Relaxed structures: Pmmn Cu3Sn(001) on I41/a BaWO4(001)

4 cells of Cu3Sn(001) on 3 of BaWO4(001), with [010] along [100]; the film is strained by +2.7% and −1.8% in the plane and −0.4% along its normal. The learned potential PET-MAD placed the film on the substrate, for up to three pairs of terminations. DFT then relaxed up to 6 Å on each side of the interface, with the rest of the substrate held and the rest of the film rigid, and the same atoms of each slab alone.

The interface (18 Ba, 72 Cu, 72 O, 24 Sn and 18 W atoms), relaxed in r2SCAN+rVV10:
204
Lattice="5.609 0 0 0 16.8271 0 0 0 46.08" pbc="T T F"
O 4.385 2.014 6.821
O 1.208 3.602 6.82
O 4.385 7.623 6.821
O 1.208 9.211 6.82
O 4.385 13.232 6.821
O 1.208 14.82 6.82
Ba 2.805 -0.002 7.741
Ba 2.805 5.607 7.741
Ba 2.805 11.217 7.741
W 5.605 2.802 7.826
W 5.605 8.411 7.826
W 5.605 14.021 7.826
O 0.81 1.493 8.76
O 4.795 4.106 8.771
O 0.81 7.102 8.76
O 4.795 9.715 8.771
O 0.81 12.711 8.76
O 4.795 15.324 8.771
O 3.533 1.507 9.896
O 2.076 4.098 9.895
O 3.533 7.116 9.896
O 2.076 9.707 9.895
O 3.533 12.725 9.896
O 2.076 15.316 9.895
Ba 0.001 0 10.883
W 2.805 2.803 10.884
Ba 0.001 5.609 10.883
W 2.805 8.412 10.884
Ba 0.001 11.218 10.883
W 2.805 14.021 10.884
O 1.509 2.088 11.882
O 4.1 3.521 11.882
O 1.509 7.697 11.882
O 4.1 9.13 11.882
O 1.509 13.306 11.882
O 4.1 14.739 11.882
O 4.1 0.717 13.022
O 1.509 4.892 13.022
O 4.1 6.326 13.022
O 1.509 10.501 13.022
O 4.1 11.935 13.022
O 1.509 16.11 13.022
W 2.804 0 14.022
Ba 0 2.804 14.022
W 2.804 5.609 14.022
Ba 0 8.414 14.022
W 2.804 11.218 14.022
Ba 0 14.023 14.022
O 2.088 1.295 15.022
O 3.521 4.314 15.022
O 2.088 6.904 15.022
O 3.521 9.923 15.022
O 2.088 12.514 15.022
O 3.521 15.532 15.022
O 4.892 1.295 16.162
O 0.717 4.314 16.162
O 4.892 6.904 16.162
O 0.717 9.923 16.162
O 4.892 12.514 16.162
O 0.717 15.532 16.162
W 0 0 17.162
Ba 2.804 2.804 17.162
W 0 5.609 17.162
Ba 2.804 8.414 17.162
W 0 11.218 17.162
Ba 2.804 14.023 17.162
O 1.295 0.717 18.162
O 4.314 4.892 18.162
O 1.295 6.326 18.162
O 4.314 10.501 18.162
O 1.295 11.935 18.162
O 4.314 16.11 18.162
O 4.314 2.088 19.302
O 1.295 3.521 19.302
O 4.314 7.697 19.302
O 1.295 9.13 19.302
O 4.314 13.306 19.302
O 1.295 14.739 19.302
W 5.605 2.812 20.301
Ba 2.796 5.629 20.263
W 5.606 8.419 20.305
Ba 2.792 11.229 20.289
W 5.603 14.034 20.304
Ba 2.793 16.824 20.271
O 0.74 1.562 21.332
O 4.888 4.104 21.309
O 0.74 7.15 21.325
O 4.881 9.727 21.28
O 0.749 12.754 21.288
O 4.9 15.342 21.304
O 3.563 1.517 22.335
O 3.626 7.146 22.293
O 3.639 12.83 22.296
O 2.11 4.232 22.444
O 2.012 9.73 22.449
O 2.057 15.454 22.42
W 2.823 2.827 23.3
W 2.817 8.378 23.311
W 2.825 14.085 23.297
Ba 5.529 11.26 23.434
Ba 5.562 0.014 23.513
Ba 5.539 5.577 23.482
O 1.548 13.273 24.185
O 1.527 2.152 24.33
O 1.643 7.484 24.347
O 4.079 9.057 24.315
O 4.082 3.408 24.395
O 4.026 14.761 24.435
Sn 1.548 11.104 26.568
Sn 1.452 15.359 26.598
Sn 1.436 2.648 26.686
Sn 1.517 6.98 26.664
Cu 4.258 15.258 26.728
Cu 4.276 2.756 26.78
Cu 4.309 6.927 27.037
Cu 4.305 11.135 27.055
Cu 2.996 0.608 27.358
Cu 5.522 0.597 27.364
Cu 0.076 4.843 27.381
Cu 2.896 4.827 27.401
Cu 0.113 9.033 27.545
Cu 0.09 13.21 27.477
Cu 2.881 13.222 27.492
Cu 2.904 9.024 27.563
Cu 2.886 2.715 28.943
Cu 0.068 15.332 28.901
Cu 2.847 15.339 28.888
Cu 0.041 2.715 28.977
Cu 0.21 11.137 28.989
Cu 2.788 11.136 29.008
Cu 0.148 6.934 29.065
Cu 2.837 6.931 29.063
Cu 1.458 0.61 29.444
Cu 1.476 4.8 29.593
Cu 1.477 13.263 29.644
Cu 1.495 9.029 29.733
Sn 4.264 0.59 29.807
Sn 4.285 4.831 29.758
Sn 4.303 9.059 29.826
Sn 4.285 13.231 29.804
Sn 1.485 2.696 31.328
Sn 1.482 15.354 31.319
Sn 1.485 6.913 31.404
Sn 1.481 11.153 31.39
Cu 4.288 2.724 31.533
Cu 4.288 6.92 31.549
Cu 4.288 15.336 31.537
Cu 4.285 11.143 31.551
Cu 0.061 0.617 32.209
Cu 2.905 0.616 32.209
Cu 0.061 4.824 32.209
Cu 2.905 4.822 32.209
Cu 0.061 9.03 32.209
Cu 2.905 9.029 32.209
Cu 0.061 13.237 32.209
Cu 2.905 13.236 32.209
Cu 0.102 2.719 33.694
Cu 2.866 2.72 33.694
Cu 0.102 6.925 33.694
Cu 2.866 6.927 33.694
Cu 0.102 11.132 33.694
Cu 2.866 11.134 33.694
Cu 0.102 15.339 33.694
Cu 2.866 15.34 33.694
Cu 1.483 0.616 34.376
Cu 1.483 4.822 34.376
Cu 1.483 9.029 34.376
Cu 1.483 13.236 34.376
Sn 4.287 0.617 34.553
Sn 4.287 4.823 34.553
Sn 4.287 9.03 34.553
Sn 4.287 13.237 34.553
Sn 1.482 2.719 36.077
Sn 1.482 6.926 36.077
Sn 1.482 11.132 36.077
Sn 1.482 15.339 36.077
Cu 4.285 2.718 36.297
Cu 4.285 6.925 36.297
Cu 4.285 11.132 36.297
Cu 4.285 15.339 36.297
Cu 0.009 0.616 36.904
Cu 2.954 0.615 36.902
Cu 0.009 4.823 36.904
Cu 2.954 4.822 36.902
Cu 0.009 9.029 36.904
Cu 2.954 9.028 36.902
Cu 0.009 13.236 36.904
Cu 2.954 13.235 36.902
Cu 0.105 2.719 38.43
Cu 2.856 2.718 38.427
Cu 0.105 6.926 38.43
Cu 2.856 6.925 38.427
Cu 0.105 11.132 38.43
Cu 2.856 11.131 38.427
Cu 0.105 15.339 38.43
Cu 2.856 15.338 38.427
Cu 1.482 0.614 38.905
Cu 1.482 4.821 38.905
Cu 1.482 9.027 38.905
Cu 1.482 13.234 38.905
Sn 4.284 0.617 39.335
Sn 4.284 4.824 39.335
Sn 4.284 9.031 39.335
Sn 4.284 13.238 39.335

The strained slab of Pmmn Cu3Sn(001) alone (72 Cu and 24 Sn atoms), relaxed in r2SCAN+rVV10:
96
Lattice="5.609 0 0 0 16.8271 0 0 0 25.92" pbc="T T F"
Sn 1.45 2.724 6.556
Sn 1.45 6.931 6.556
Sn 1.45 11.138 6.556
Sn 1.45 15.345 6.556
Cu 4.255 2.724 7.011
Cu 4.255 6.931 7.011
Cu 4.255 11.138 7.011
Cu 4.255 15.345 7.011
Cu 0.048 0.621 7.474
Cu 2.853 0.621 7.474
Cu 0.048 4.828 7.474
Cu 2.853 4.828 7.474
Cu 0.048 9.035 7.474
Cu 2.853 9.035 7.474
Cu 0.048 13.241 7.474
Cu 2.853 13.241 7.474
Cu 0.135 2.725 8.985
Cu 2.767 2.725 8.985
Cu 0.135 6.931 8.985
Cu 2.767 6.931 8.985
Cu 0.135 11.138 8.985
Cu 2.767 11.138 8.985
Cu 0.135 15.345 8.985
Cu 2.767 15.345 8.985
Cu 1.451 0.621 9.638
Cu 1.451 4.828 9.638
Cu 1.451 9.035 9.638
Cu 1.451 13.242 9.638
Sn 4.255 0.621 9.785
Sn 4.255 4.828 9.785
Sn 4.255 9.035 9.785
Sn 4.255 13.242 9.785
Sn 1.452 2.725 11.374
Sn 1.452 6.932 11.374
Sn 1.452 11.139 11.374
Sn 1.452 15.346 11.374
Cu 4.257 2.725 11.52
Cu 4.257 6.932 11.52
Cu 4.257 11.139 11.52
Cu 4.257 15.346 11.52
Cu 0.03 0.623 12.199
Cu 2.874 0.622 12.199
Cu 0.03 4.83 12.199
Cu 2.874 4.828 12.199
Cu 0.03 9.036 12.199
Cu 2.874 9.035 12.199
Cu 0.03 13.243 12.199
Cu 2.874 13.242 12.199
Cu 0.071 2.724 13.684
Cu 2.835 2.726 13.684
Cu 0.071 6.931 13.684
Cu 2.835 6.933 13.684
Cu 0.071 11.138 13.684
Cu 2.835 11.139 13.684
Cu 0.071 15.345 13.684
Cu 2.835 15.346 13.684
Cu 1.452 0.622 14.367
Cu 1.452 4.828 14.367
Cu 1.452 9.035 14.367
Cu 1.452 13.242 14.367
Sn 4.256 0.623 14.544
Sn 4.256 4.829 14.544
Sn 4.256 9.036 14.544
Sn 4.256 13.243 14.544
Sn 1.451 2.725 16.067
Sn 1.451 6.931 16.067
Sn 1.451 11.138 16.067
Sn 1.451 15.345 16.067
Cu 4.254 2.724 16.287
Cu 4.254 6.931 16.287
Cu 4.254 11.138 16.287
Cu 4.254 15.345 16.287
Cu 2.923 0.621 16.892
Cu 5.586 0.622 16.894
Cu 2.923 4.827 16.892
Cu 5.586 4.829 16.894
Cu 2.923 9.034 16.892
Cu 5.586 9.035 16.894
Cu 2.923 13.241 16.892
Cu 5.586 13.242 16.894
Cu 0.074 2.725 18.42
Cu 2.825 2.724 18.418
Cu 0.074 6.931 18.42
Cu 2.825 6.93 18.418
Cu 0.074 11.138 18.42
Cu 2.825 11.137 18.418
Cu 0.074 15.345 18.42
Cu 2.825 15.344 18.418
Cu 1.451 0.62 18.895
Cu 1.451 4.827 18.895
Cu 1.451 9.033 18.895
Cu 1.451 13.24 18.895
Sn 4.252 0.623 19.325
Sn 4.252 4.83 19.325
Sn 4.252 9.037 19.325
Sn 4.252 13.244 19.325
